Relaxed point defects in AgMg2InSe4 (Cm)

Each is one defect in a periodic cell, named by the atoms that it adds and removes. Nearby atoms may have rearranged, and its site needn't be the most stable one. Unless it was free, the lattice is the bulk crystal's, which may come from another functional.

One interstitial Li atom (Ag6In6LiMg12Se24, charge -1), relaxed in r2SCAN+rVV10:
49
Lattice="4.3522 -6.3566 6.5498 4.3522 6.3566 6.5498 -11.0915 -6.3566 6.4917" pbc="T T T"
In -1.977 -2.063 3.294
Mg 1.633 0.079 3.816
Se -7.43 -4.243 4.482
Se 0.354 -2.11 4.53
Se 0.275 2.101 4.602
Se -3.919 -2.309 4.936
Ag -3.254 -4.284 6.63
Mg 0.01 -6.438 7.122
Mg -7.705 -4.242 7.101
Mg 0.006 -2.014 7.098
Mg 0.413 2.117 7.153
Se -1.221 0.143 7.683
Se -8.8 -6.384 7.85
Se -1.032 -4.222 7.96
Se 2.35 -1.904 8.119
Se 2.318 -6.443 8.236
Se -5.368 -4.249 8.321
Se 2.614 2.144 8.366
In 2.379 -0.012 9.829
In -5.486 -6.328 9.939
In 1.711 -4.116 9.857
In -5.509 -2.178 9.954
Mg -1.777 -8.525 10.163
Mg -1.8 0.028 10.167
Mg 6.017 2.111 10.348
Mg -1.782 -4.239 10.43
Mg 5.965 -2.216 10.371
Se -3.064 -6.425 11.004
Se -3.083 -2.069 11.021
Se 4.7 -0.02 11.09
Se 0.428 0.129 11.469
Se -7.237 -10.669 11.596
Se -7.296 -6.407 11.68
Se -7.318 -2.216 11.699
Se -0.37 -4.269 12.496
Li 2.205 -4.272 12.639
Ag 0.859 -1.979 12.839
Ag 0.833 -6.562 12.869
Ag -6.591 -8.593 13.032
Ag -6.445 -4.33 12.985
Ag -6.674 -0.069 13.076
Mg -3.204 -6.347 13.612
Mg -3.218 -2.123 13.629
Se 3.144 -2.259 14.223
Se -4.421 -8.446 14.414
Se -4.336 -4.241 14.422
Se -0.974 -2.022 14.932
Se -0.984 -6.484 14.953
In -1.095 -4.243 16.34

One interstitial Li atom (Ag6In6LiMg12Se24, atomic moments summing to 0.6 μB), loosely relaxed in r2SCAN+rVV10:
49
Lattice="4.3522 -6.3566 6.5498 4.3522 6.3566 6.5498 -11.0915 -6.3566 6.4917" pbc="T T T"
In -2.072 -2.124 3.376
Mg 1.593 0.038 3.799
Se -7.41 -4.247 4.479
Se 0.311 -2.12 4.545
Se -3.953 -2.119 5.082
Ag -3.257 -4.243 6.472
Ag -3.257 0.006 6.476
Mg 0.068 -6.337 7.13
Mg -7.661 -4.234 7.08
Mg 0.07 -2.12 7.139
Mg 0.068 2.097 7.132
Se -8.84 -6.322 7.854
Se -1.087 -4.238 7.889
Se -1.087 -0.003 7.892
Se 2.399 -6.516 8.226
Se 2.399 2.269 8.227
Se -5.324 -4.254 8.252
Se 2.384 -2.122 8.312
In 2.174 -4.364 9.665
In 2.17 0.12 9.664
In -5.402 -2.121 9.789
In -5.473 -6.306 9.894
Mg -1.772 -8.478 10.266
Mg -1.711 -4.226 10.346
Mg 6.016 -2.121 10.272
Mg -1.712 -0.017 10.348
Mg 5.943 2.078 10.347
Se -3.057 -6.351 11.028
Se 4.577 -4.173 11.071
Se -3.059 -2.122 11.069
Se 4.575 -0.07 11.069
Se -7.248 -2.117 11.528
Se -7.332 -10.614 11.634
Se -7.328 -6.329 11.63
Se 0.506 -4.2 11.636
Se 0.504 -0.043 11.64
Li 2.925 -2.118 11.706
Ag -6.703 -8.469 13.001
Ag -6.611 -4.199 12.964
Ag -6.61 -0.03 12.962
Ag 0.791 -2.124 13.258
Mg -3.309 -6.365 13.629
Mg -3.425 -2.122 13.659
Se -4.481 -8.478 14.321
Se 3.187 -2.12 14.329
Se -4.488 -4.277 14.404
Se -0.973 -6.346 14.803
Se -1.157 -2.124 14.956
In -1.124 -4.295 16.448

One interstitial Li atom (Ag12In12LiMg24Se48, charge +1), relaxed in r2SCAN+rVV10:
97
Lattice="6.7393 0 -13.0415 3.3696 12.7131 -6.5207 15.4437 0 0.0581" pbc="T T T"
Mg 21.222 12.703 -18.898
Se 20.085 10.592 -18.158
Se 15.791 10.613 -17.723
In 23.484 6.372 -16.119
In 15.728 8.486 -16.141
In 23.476 10.577 -16.095
In 15.766 12.696 -16.115
Mg 19.405 6.368 -15.766
Mg 11.725 8.456 -15.751
Mg 19.45 10.581 -15.723
Mg 11.729 12.678 -15.732
Se 18.144 4.234 -14.97
Se 10.406 6.333 -14.992
Se 18.109 8.48 -14.98
Se 10.413 10.573 -14.995
Se 18.134 12.696 -14.952
Se 13.899 4.231 -14.415
Se 21.589 6.523 -14.431
Se 13.882 8.467 -14.399
Se 21.617 10.576 -14.371
Ag 22.126 4.412 -13.12
Ag 14.535 2.115 -13.013
Ag 14.495 6.348 -12.994
Ag 14.5 10.594 -13.012
Ag 6.771 12.672 -13.002
Ag 6.841 8.524 -12.917
Mg 10.279 2.119 -12.426
Mg 17.856 4.236 -12.381
Mg 10.111 6.301 -12.398
Mg 17.85 8.463 -12.381
Mg 10.167 10.579 -12.391
Mg 17.855 12.706 -12.356
Se 8.89 0.091 -11.71
Li 7.126 2.117 -11.703
Se 8.885 4.147 -11.719
Se 16.706 6.345 -11.654
Se 16.706 10.584 -11.672
Se 9.008 12.711 -11.719
Se 16.729 2.115 -11.636
Se 9.047 8.447 -11.635
Se 12.52 2.113 -11.162
Se 12.435 6.326 -11.197
Se 20.184 8.455 -11.171
Se 12.485 10.583 -11.182
Se 20.185 0.022 -11.136
Se 20.194 4.198 -11.148
In 12.395 4.239 -9.592
In 20.104 6.355 -9.582
In 12.354 8.456 -9.618
In 20.116 10.573 -9.601
In 12.39 12.709 -9.621
In 19.956 2.114 -9.526
Mg 16.028 10.571 -9.253
Mg 8.39 12.704 -9.276
Mg 16.028 2.11 -9.218
Mg 8.355 4.274 -9.219
Mg 16.061 6.351 -9.222
Mg 8.368 8.492 -9.205
Se 7.004 2.118 -8.57
Se 7.037 6.376 -8.476
Se 14.739 8.457 -8.458
Se 7.036 10.615 -8.471
Se 14.762 4.235 -8.429
Se 14.773 12.705 -8.444
Se 10.518 0.014 -7.885
Se 10.511 4.217 -7.89
Se 18.234 6.299 -7.872
Se 10.528 8.481 -7.856
Se 18.215 10.428 -7.92
Se 10.532 12.707 -7.891
Se 18.15 2.095 -7.778
Ag 18.759 12.507 -6.56
Ag 11.153 2.119 -6.454
Ag 3.401 4.223 -6.465
Ag 11.13 6.338 -6.483
Ag 3.435 8.371 -6.473
Ag 11.133 10.605 -6.449
Mg 6.793 2.117 -5.916
Mg 6.783 6.377 -5.869
Mg 14.484 8.474 -5.858
Mg 6.725 10.641 -5.877
Mg 14.483 4.231 -5.833
Se 5.64 4.236 -5.197
Se 13.352 2.111 -5.094
Se 13.338 6.353 -5.145
Se 5.63 8.5 -5.147
Se 9.101 2.116 -4.675
Se 9.104 6.363 -4.667
Se 16.822 8.484 -4.654
Se 16.809 0.003 -4.613
Se 16.804 4.225 -4.606
In 9.018 4.236 -3.104
In 16.77 2.112 -3.042
Mg 5.016 4.242 -2.757
Mg 12.709 2.111 -2.662
Se 3.715 2.115 -1.971
Se 14.905 2.099 -1.274
